Relaxed structures from a DFT study of randomly placed P atoms on Ru sites in Ru (P63/mmc); 3.1 per 100 lattice sites

They can include metastable forms, forms that only their symmetry keeps from distorting, and reference structures, such as a clean host or a free molecule. Many lattices were held, and may come from another functional. Learned potentials proposed many of the starting structures, and made any amorphous part.

A periodic cell (6 P and 186 Ru atoms), relaxed in PBEsol with the lattice free:
192
Lattice="5.3704 -9.3014 -8.4708 10.7377 0.0044 8.4641 -5.3682 -9.2888 8.4584" pbc="T T T"
Ru 5.376 -10.857 -5.324
Ru 4.034 -8.521 -5.288
Ru 6.721 -8.543 -5.295
P 6.695 -10.269 -3.341
Ru 2.683 -12.397 -3.199
Ru 5.367 -12.418 -3.188
Ru 3.994 -10.064 -3.186
Ru 9.429 -10.062 -3.203
Ru 5.391 -7.796 -3.157
Ru 2.678 -7.747 -3.187
Ru 4.047 -5.463 -3.184
Ru 8.031 -7.779 -3.146
Ru 2.693 -15.485 -1.078
Ru 1.342 -13.174 -1.068
Ru 6.712 -13.165 -1.074
Ru 4.034 -13.138 -1.062
Ru 2.676 -10.85 -1.064
Ru 5.387 -10.797 -1.097
Ru 8.034 -10.799 -1.094
Ru 10.737 -10.843 -1.087
Ru 1.354 -8.515 -1.071
Ru 3.985 -8.515 -1.064
Ru 9.427 -8.529 -1.057
Ru 12.067 -8.519 -1.068
Ru 2.705 -6.201 -1.063
Ru 5.384 -6.187 -1.058
Ru 4.064 -3.903 -1.069
Ru 8.058 -6.167 -1.048
P 1.347 -3.842 -1.047
P 6.724 -8.351 -0.897
Ru 2.69 -17.039 1.044
Ru 4.025 -14.709 1.044
Ru 6.712 -14.713 1.042
Ru 5.372 -12.381 1.045
Ru 8.049 -12.378 1.035
Ru 10.738 -12.39 1.04
Ru 4.029 -10.074 1.04
Ru 9.393 -10.077 1.033
Ru 12.079 -10.071 1.05
Ru 14.758 -10.07 1.046
Ru 13.428 -7.75 1.049
Ru 1.361 -5.405 1.038
Ru 0 -3.11 1.045
Ru 2.669 -3.127 1.033
Ru 0.003 -17.045 1.053
Ru 1.35 -14.721 1.064
Ru 0.001 -12.402 1.052
Ru 2.675 -12.376 1.051
Ru 1.335 -10.083 1.056
Ru 6.708 -10.056 1.051
P 0.008 -7.768 1.066
Ru 2.682 -7.733 1.065
Ru 5.341 -7.74 1.075
Ru 8.059 -7.734 1.072
Ru 10.743 -7.748 1.062
Ru 4.033 -5.424 1.062
Ru 6.719 -5.418 1.068
Ru 9.403 -5.421 1.059
Ru 5.378 -3.082 1.072
Ru 1.345 -0.771 1.07
Ru 6.713 -13.159 3.148
Ru 1.339 -3.876 3.144
P 5.334 -1.543 3.109
Ru 4.028 -17.783 3.172
Ru 0.01 -15.502 3.169
Ru 2.693 -15.513 3.168
Ru 5.372 -15.483 3.167
Ru 8.043 -15.504 3.161
Ru -1.343 -13.174 3.176
Ru 1.348 -13.17 3.168
Ru 4.025 -13.169 3.165
Ru 9.393 -13.164 3.161
Ru 12.075 -13.165 3.164
Ru 0.001 -10.85 3.181
Ru 2.687 -10.841 3.17
Ru 5.365 -10.841 3.166
Ru 8.057 -10.838 3.167
Ru 10.736 -10.841 3.157
Ru 13.42 -10.85 3.155
Ru -1.337 -8.512 3.163
Ru 1.331 -8.516 3.175
Ru 4.023 -8.527 3.181
Ru 6.706 -8.52 3.156
Ru 9.403 -8.527 3.175
Ru 12.08 -8.524 3.167
Ru -0.002 -6.209 3.165
Ru 2.695 -6.177 3.175
Ru 5.366 -6.193 3.183
Ru 8.048 -6.182 3.185
Ru 10.743 -6.2 3.174
Ru 13.423 -6.199 3.177
Ru -1.348 -3.871 3.165
Ru 4.014 -3.879 3.169
Ru 6.748 -3.88 3.182
Ru 9.401 -3.869 3.17
Ru 2.69 -1.569 3.157
Ru 5.388 -17.043 5.28
Ru 8.06 -17.039 5.283
Ru 1.351 -14.719 5.275
Ru 4.019 -14.738 5.279
Ru 6.717 -14.707 5.281
Ru 9.393 -14.713 5.276
Ru 12.079 -14.717 5.278
Ru -2.702 -12.405 5.304
Ru 0.005 -12.391 5.279
Ru 2.685 -12.392 5.296
Ru 5.367 -12.392 5.281
Ru 8.056 -12.392 5.28
Ru 10.735 -12.392 5.281
Ru -1.334 -10.071 5.282
Ru 1.343 -10.071 5.288
Ru 4.03 -10.071 5.278
Ru 6.707 -10.073 5.283
Ru 9.396 -10.069 5.282
Ru 12.096 -10.075 5.28
Ru 8.055 -7.752 5.279
Ru -2.681 -7.732 5.279
Ru -0.007 -7.747 5.275
Ru 2.684 -7.743 5.29
Ru 5.372 -7.727 5.289
Ru 10.731 -7.732 5.306
Ru -1.34 -5.407 5.284
Ru 1.336 -5.424 5.286
Ru 4.018 -5.404 5.29
Ru 6.713 -5.443 5.285
Ru 9.391 -5.44 5.287
Ru 12.078 -5.411 5.289
Ru 2.696 -3.117 5.283
Ru 5.352 -3.067 5.277
P 8.1 -3.093 5.308
Ru 10.765 -3.086 5.306
Ru 6.664 -0.76 5.282
Ru 9.412 -17.825 7.402
Ru 5.375 -15.489 7.395
Ru 8.059 -15.487 7.396
Ru 10.738 -15.489 7.395
Ru 1.326 -13.158 7.401
Ru 4.027 -13.175 7.395
Ru 6.719 -13.161 7.408
Ru 9.397 -13.166 7.393
Ru -2.68 -10.826 7.398
Ru 0.004 -10.836 7.421
Ru 2.689 -10.839 7.407
Ru 5.368 -10.843 7.41
Ru 8.057 -10.838 7.401
Ru 10.737 -10.845 7.397
Ru -4.022 -8.509 7.407
Ru -1.348 -8.529 7.4
Ru 1.341 -8.513 7.398
Ru 4.029 -8.515 7.407
Ru 6.707 -8.523 7.391
Ru 9.413 -8.495 7.409
Ru -0.003 -6.189 7.405
Ru 2.679 -6.19 7.397
Ru 5.356 -6.186 7.401
Ru 8.045 -6.199 7.4
Ru 10.723 -6.209 7.42
Ru 6.735 -3.864 7.383
Ru 9.375 -3.883 7.388
Ru 4.014 -3.836 7.401
Ru 8.05 -1.551 7.396
Ru 10.744 -1.526 7.409
Ru 6.718 -14.712 9.515
Ru 9.396 -14.716 9.521
Ru 2.696 -12.391 9.531
Ru 5.373 -12.389 9.511
Ru 8.068 -12.371 9.518
Ru -1.332 -10.06 9.513
Ru 1.341 -10.066 9.531
Ru 4.028 -10.064 9.517
Ru 6.713 -10.069 9.53
Ru 9.401 -10.077 9.514
Ru -0.003 -7.73 9.503
Ru 2.689 -7.733 9.512
Ru 5.388 -7.741 9.516
Ru 8.031 -7.729 9.52
Ru 4.018 -5.409 9.515
Ru 6.702 -5.412 9.516
Ru 9.37 -5.419 9.518
Ru 8.059 -3.112 9.489
Ru 2.707 -10.862 11.642
Ru 5.354 -10.837 11.632
Ru 8.057 -10.844 11.637
Ru 1.342 -8.491 11.626
Ru 4.028 -8.508 11.628
Ru 6.71 -8.516 11.632
Ru 5.366 -6.19 11.635
Ru 8.044 -6.187 11.63
Ru 6.722 -13.16 11.652
Ru 4.042 -10.056 13.748
Ru 5.361 -7.753 13.745
Ru 6.715 -10.059 13.752

A periodic cell (6 P and 186 Ru atoms), relaxed in PBEsol with the lattice free:
192
Lattice="-8.052 9.2949 -4.2452 -2.6899 4.6294 12.7076 10.7288 9.2819 -0.015" pbc="T T T"
Ru -6.717 8.514 -3.183
Ru -5.369 10.839 -3.177
Ru -2.696 10.849 -3.193
Ru -4.034 13.138 -3.181
Ru -1.348 13.165 -3.184
Ru -0.027 15.473 -3.191
Ru 2.679 15.482 -3.193
Ru 1.329 17.799 -3.203
Ru -4.032 5.405 -1.061
Ru -1.349 5.416 -1.059
Ru -2.688 7.745 -1.071
Ru -0.053 7.73 -1.057
P 2.448 7.873 -1.075
Ru 3.982 9.968 -1.128
Ru -6.713 10.069 -1.073
Ru -4.037 10.06 -1.067
Ru -1.355 10.058 -1.066
Ru 1.318 10.107 -1.077
Ru 6.709 10.053 -1.076
Ru 5.344 12.349 -1.057
Ru -5.376 12.382 -1.06
Ru -2.69 12.384 -1.065
Ru -0.014 12.373 -1.07
Ru 2.679 12.376 -1.072
Ru 8.043 12.375 -1.083
Ru -1.344 14.696 -1.071
Ru 1.336 14.703 -1.086
Ru 4.017 14.7 -1.085
Ru -0.037 17.045 -1.084
Ru 2.671 17.015 -1.089
Ru 1.394 5.487 -1.011
Ru -5.376 7.737 -1.049
Ru 5.401 6.188 1.032
Ru 3.948 8.395 0.982
Ru -6.731 8.505 1.04
Ru -8.055 10.836 1.049
Ru 2.672 10.813 1.025
Ru 5.331 10.781 1.019
Ru 8.043 10.827 1.039
Ru 4.024 13.139 1.037
Ru 6.669 13.121 1.049
Ru -1.349 13.152 1.049
Ru 1.322 13.166 1.043
Ru -2.672 15.474 1.043
Ru -0.011 15.459 1.033
Ru 2.675 15.464 1.032
Ru 5.353 15.477 1.033
Ru 1.341 17.81 1.032
Ru -0.002 1.561 1.051
Ru 1.339 3.845 1.063
Ru -1.35 3.868 1.059
Ru -2.673 6.182 1.055
Ru -0.037 6.203 1.064
Ru -4.055 8.502 1.061
Ru -1.371 8.514 1.063
Ru 1.299 8.514 1.057
Ru 6.693 8.512 1.058
Ru -5.369 10.84 1.053
Ru -2.697 10.834 1.053
Ru -0.004 10.81 1.057
Ru -6.717 13.157 1.055
Ru -4.023 13.168 1.058
P -1.366 17.773 1.056
P 2.703 5.992 1.226
Ru 5.348 7.744 3.136
Ru 3.983 10.024 3.141
P 5.369 12.313 3.125
Ru 2.682 12.375 3.149
Ru -2.672 17.03 3.149
Ru -0.028 3.089 3.177
Ru -4.028 5.435 3.175
Ru -1.347 5.412 3.187
Ru 1.331 5.413 3.187
Ru 4.028 5.402 3.19
Ru -2.691 7.711 3.185
Ru -0.035 7.738 3.184
Ru 2.668 7.734 3.177
P -5.384 7.753 3.155
Ru 6.712 10.04 3.151
Ru -6.703 10.076 3.17
Ru -4.035 10.073 3.175
Ru -1.356 10.056 3.175
Ru 1.331 10.065 3.174
Ru 9.384 10.056 3.157
Ru -8.043 12.366 3.177
Ru -5.371 12.386 3.163
Ru -2.696 12.365 3.173
Ru 0.016 12.377 3.166
Ru 8.036 12.379 3.158
Ru -4.024 14.71 3.164
Ru -1.347 14.697 3.166
Ru 1.338 14.694 3.157
Ru 4.02 14.721 3.161
Ru 0.013 17.029 3.159
Ru 2.681 16.991 3.153
Ru 1.344 19.343 3.15
Ru -1.353 3.846 5.305
Ru -2.682 6.187 5.301
Ru -0.01 6.189 5.31
Ru 2.678 6.19 5.282
Ru -4.038 8.504 5.302
Ru -1.347 8.514 5.298
Ru 1.351 8.51 5.295
Ru 4.008 8.509 5.278
Ru -8.054 10.832 5.287
Ru -5.368 10.838 5.293
Ru -2.684 10.831 5.303
Ru -0.005 10.832 5.294
Ru 2.676 10.818 5.261
Ru 5.339 10.83 5.259
Ru 8.061 10.823 5.279
Ru 1.34 13.149 5.291
Ru 4.048 13.127 5.264
Ru 6.69 13.14 5.273
Ru -9.394 13.156 5.287
Ru -6.71 13.159 5.288
Ru -4.033 13.157 5.287
Ru -1.343 13.155 5.276
Ru -5.368 15.483 5.274
Ru -2.689 15.477 5.282
Ru -0.011 15.474 5.271
Ru 2.679 15.468 5.267
Ru 5.362 15.485 5.282
Ru -4.032 17.815 5.276
Ru -1.34 17.795 5.256
Ru 1.341 17.796 5.27
Ru 4.037 17.788 5.271
Ru -0.001 20.113 5.264
Ru -1.343 5.413 7.415
Ru 1.337 5.417 7.413
Ru -5.367 7.733 7.395
Ru -2.68 7.742 7.422
Ru 0 7.74 7.422
Ru 2.683 7.734 7.405
Ru 6.705 10.04 7.393
Ru -6.709 10.055 7.406
Ru -4.027 10.057 7.418
Ru -1.336 10.074 7.417
Ru 1.329 10.067 7.419
Ru 4.026 10.054 7.394
Ru -8.055 12.381 7.417
Ru -5.376 12.379 7.407
Ru -2.692 12.373 7.398
Ru 0.003 12.389 7.397
Ru 2.698 12.369 7.375
Ru 5.37 12.369 7.369
Ru 8.045 12.375 7.402
Ru -6.713 14.701 7.402
Ru -4.033 14.703 7.399
Ru -1.355 14.701 7.386
Ru 1.34 14.705 7.378
Ru 4.025 14.698 7.383
Ru 6.711 14.695 7.402
Ru -5.388 17.049 7.398
Ru -2.689 17.019 7.389
Ru -0.006 17.019 7.385
Ru 2.681 17.016 7.399
Ru -1.345 19.343 7.397
Ru 1.331 19.338 7.38
Ru -0.006 21.661 7.387
P 1.536 13.225 9.342
Ru -2.677 6.195 9.53
Ru -0.003 6.187 9.537
Ru -4.031 8.508 9.533
Ru -1.321 8.546 9.538
Ru 1.335 8.509 9.527
Ru -8.058 10.822 9.531
Ru -5.379 10.823 9.526
Ru -2.676 10.828 9.543
Ru 2.694 10.794 9.516
Ru 5.365 10.826 9.509
Ru -6.719 13.143 9.525
Ru 6.695 13.142 9.519
Ru -4.015 13.152 9.513
Ru -1.362 13.171 9.518
Ru 4.049 13.156 9.511
Ru -2.706 15.472 9.512
Ru -0.038 15.483 9.508
Ru 2.699 15.47 9.502
Ru 5.366 15.466 9.51
Ru -1.34 17.769 9.503
Ru 1.327 17.779 9.511
Ru 4.01 17.773 9.513
Ru 0.04 10.908 9.564
Ru -1.345 5.409 11.648
Ru -0.004 7.731 11.646
Ru -2.679 7.753 11.644
Ru 4.046 10.036 11.637
Ru 1.348 10.056 11.648
Ru 2.685 12.35 11.612
Ru 5.333 12.364 11.629
Ru 6.703 14.696 11.646

A periodic cell (6 P and 186 Ru atoms), relaxed in PBEsol with the lattice free:
192
Lattice="1.3342 -2.3277 12.7001 -12.0751 -6.9725 0.0091 6.7098 -11.6177 -4.2336" pbc="T T T"
Ru -5.372 -17.043 -3.178
Ru -2.683 -17.041 -3.167
Ru -4.025 -14.717 -3.167
Ru -1.342 -14.718 -3.169
Ru 1.348 -14.735 -3.154
Ru 0.004 -12.387 -3.184
Ru 2.697 -12.392 -3.15
Ru 5.367 -12.382 -3.171
Ru 4.027 -10.061 -3.161
Ru -4.026 -17.821 -1.052
Ru -5.368 -15.498 -1.052
Ru -2.689 -15.491 -1.06
Ru -4.024 -13.167 -1.053
Ru -1.326 -13.162 -1.063
Ru 1.306 -13.183 -1.057
P 4.094 -13.171 -1.13
Ru -0.002 -10.844 -1.064
Ru 2.683 -10.805 -1.064
Ru -1.335 -8.522 -1.075
Ru 1.352 -8.531 -1.068
Ru 4.029 -8.519 -1.068
Ru -2.681 -6.184 -1.07
Ru 0.005 -6.189 -1.069
Ru 2.684 -6.19 -1.061
Ru 1.343 -3.873 -1.055
Ru 0.015 -15.511 -1.044
Ru -6.704 -13.162 -1.049
Ru -8.046 -10.843 -1.045
Ru -5.356 -10.835 -1.041
Ru -2.691 -10.836 -1.046
Ru 5.343 -10.808 -1.03
Ru -6.696 -8.518 -1.042
Ru -4.006 -8.515 -1.043
P -2.538 -7.637 0.902
Ru 2.735 -12.416 1.024
Ru -5.349 -17.025 1.059
Ru -2.708 -17.043 1.068
Ru -6.693 -14.711 1.067
Ru -4.001 -14.716 1.068
Ru -1.339 -14.708 1.061
P 1.387 -14.64 1.109
Ru -8.05 -12.397 1.065
Ru -5.363 -12.39 1.066
Ru -2.685 -12.4 1.061
Ru -0.029 -12.365 1.058
Ru 5.373 -12.433 1.06
Ru -9.39 -10.067 1.065
Ru -6.708 -10.069 1.067
Ru -1.308 -10.121 1.063
Ru 1.327 -10.056 1.055
P 3.999 -10.118 1.109
Ru -3.995 -10.032 1.099
Ru -10.726 -7.754 1.078
Ru -8.024 -7.748 1.065
Ru -5.325 -7.742 1.103
Ru 0.007 -7.731 1.053
Ru 2.656 -7.744 1.056
Ru -6.721 -5.416 1.064
Ru -4.048 -5.392 1.061
Ru -1.321 -5.409 1.051
Ru 1.355 -5.439 1.057
Ru -2.689 -3.086 1.074
Ru 0 -3.11 1.056
Ru 2.665 -15.49 3.15
Ru -2.712 -6.245 3.135
Ru -4.029 -17.831 3.188
Ru -1.346 -17.815 3.186
Ru -5.365 -15.489 3.183
Ru -2.687 -15.495 3.185
Ru 0.001 -15.492 3.18
Ru -6.709 -13.166 3.183
Ru -4.025 -13.172 3.19
Ru -1.358 -13.161 3.186
Ru 1.343 -13.172 3.159
Ru 4.031 -13.173 3.16
Ru 6.719 -13.156 3.184
Ru -8.058 -10.853 3.183
Ru -5.391 -10.861 3.184
Ru -2.661 -10.868 3.189
Ru 0.001 -10.849 3.181
Ru 2.687 -10.85 3.155
Ru 5.349 -10.836 3.151
Ru -9.396 -8.525 3.187
Ru -6.729 -8.538 3.188
Ru -1.4 -8.53 3.153
Ru 1.303 -8.52 3.178
Ru 4.014 -8.523 3.164
Ru -8.055 -6.198 3.195
Ru -0.015 -6.185 3.174
Ru 2.681 -6.202 3.176
Ru -5.377 -6.149 3.18
Ru -4.066 -3.863 3.206
Ru -1.344 -3.91 3.174
Ru 1.338 -3.874 3.186
Ru 0.009 -1.568 3.167
P -4.188 -8.642 3.332
P -4.017 -19.369 5.297
Ru -5.394 -17.041 5.301
Ru -2.676 -17.038 5.308
Ru -0.001 -17.04 5.301
Ru -6.708 -14.741 5.298
Ru -4.033 -14.724 5.304
Ru -1.354 -14.737 5.301
Ru 1.339 -14.715 5.267
Ru 4.018 -14.721 5.283
Ru -8.059 -12.403 5.3
Ru -5.375 -12.398 5.306
Ru -2.685 -12.399 5.304
Ru -0.005 -12.398 5.296
Ru 2.705 -12.399 5.285
Ru 5.343 -12.385 5.298
Ru -9.396 -10.075 5.305
Ru -6.721 -10.082 5.308
Ru -4.035 -10.09 5.316
Ru -1.343 -10.069 5.296
Ru 1.33 -10.075 5.29
Ru 4.013 -10.068 5.261
Ru -10.732 -7.756 5.321
Ru -5.381 -7.754 5.311
Ru 2.669 -7.752 5.29
Ru -8.051 -7.733 5.303
Ru -2.717 -7.735 5.293
Ru -0.015 -7.749 5.286
Ru -4.023 -5.455 5.292
Ru -6.713 -5.442 5.31
Ru -1.35 -5.441 5.286
Ru 1.335 -5.432 5.289
Ru -2.657 -3.087 5.287
Ru -0.03 -3.09 5.291
Ru -4.036 -17.834 7.423
Ru -1.342 -17.816 7.42
Ru -5.375 -15.492 7.412
Ru -2.689 -15.492 7.425
Ru 0 -15.494 7.421
Ru 2.681 -15.494 7.412
Ru -6.715 -13.173 7.422
Ru -4.031 -13.171 7.417
Ru -1.344 -13.176 7.41
Ru 1.343 -13.173 7.4
Ru 4.019 -13.173 7.395
Ru 6.713 -13.163 7.403
Ru -8.055 -10.852 7.419
Ru -5.376 -10.85 7.428
Ru -2.679 -10.852 7.422
Ru -0.008 -10.846 7.413
Ru 2.681 -10.849 7.408
Ru 5.354 -10.849 7.407
Ru -9.405 -8.525 7.425
Ru -6.718 -8.528 7.426
Ru -4.032 -8.525 7.414
Ru -1.354 -8.526 7.407
Ru 1.333 -8.527 7.405
Ru 4.018 -8.52 7.402
Ru -5.371 -6.201 7.42
Ru -2.689 -6.198 7.407
Ru -0.01 -6.203 7.387
Ru 2.675 -6.201 7.406
Ru -1.349 -3.883 7.42
Ru 1.332 -3.882 7.4
Ru -5.374 -17.043 9.534
Ru -6.715 -14.72 9.54
Ru -4.03 -14.721 9.529
Ru -1.347 -14.72 9.538
Ru -8.065 -12.383 9.535
Ru -2.686 -12.397 9.538
Ru -0.006 -12.403 9.517
Ru 2.675 -12.396 9.524
Ru -9.404 -10.097 9.538
Ru -6.714 -10.075 9.53
Ru -4.024 -10.071 9.536
Ru -1.349 -10.069 9.535
Ru 1.343 -10.068 9.52
Ru 4.02 -10.067 9.505
Ru -8.051 -7.739 9.541
Ru -5.39 -7.747 9.534
Ru -2.7 -7.742 9.52
Ru -0.006 -7.747 9.519
Ru 2.677 -7.75 9.521
Ru -4.027 -5.425 9.535
Ru -1.34 -5.408 9.528
Ru 1.332 -5.429 9.526
Ru -0.005 -3.12 9.518
Ru -5.367 -12.396 9.553
Ru -8.05 -10.844 11.649
Ru -6.713 -8.529 11.65
Ru -5.366 -6.194 11.647
Ru -2.689 -6.192 11.647
Ru -0.004 -6.193 11.64
Ru 1.341 -3.883 11.643
Ru -9.409 -8.522 11.653
Ru -4.034 -8.522 11.66
Ru -1.348 -3.875 11.674
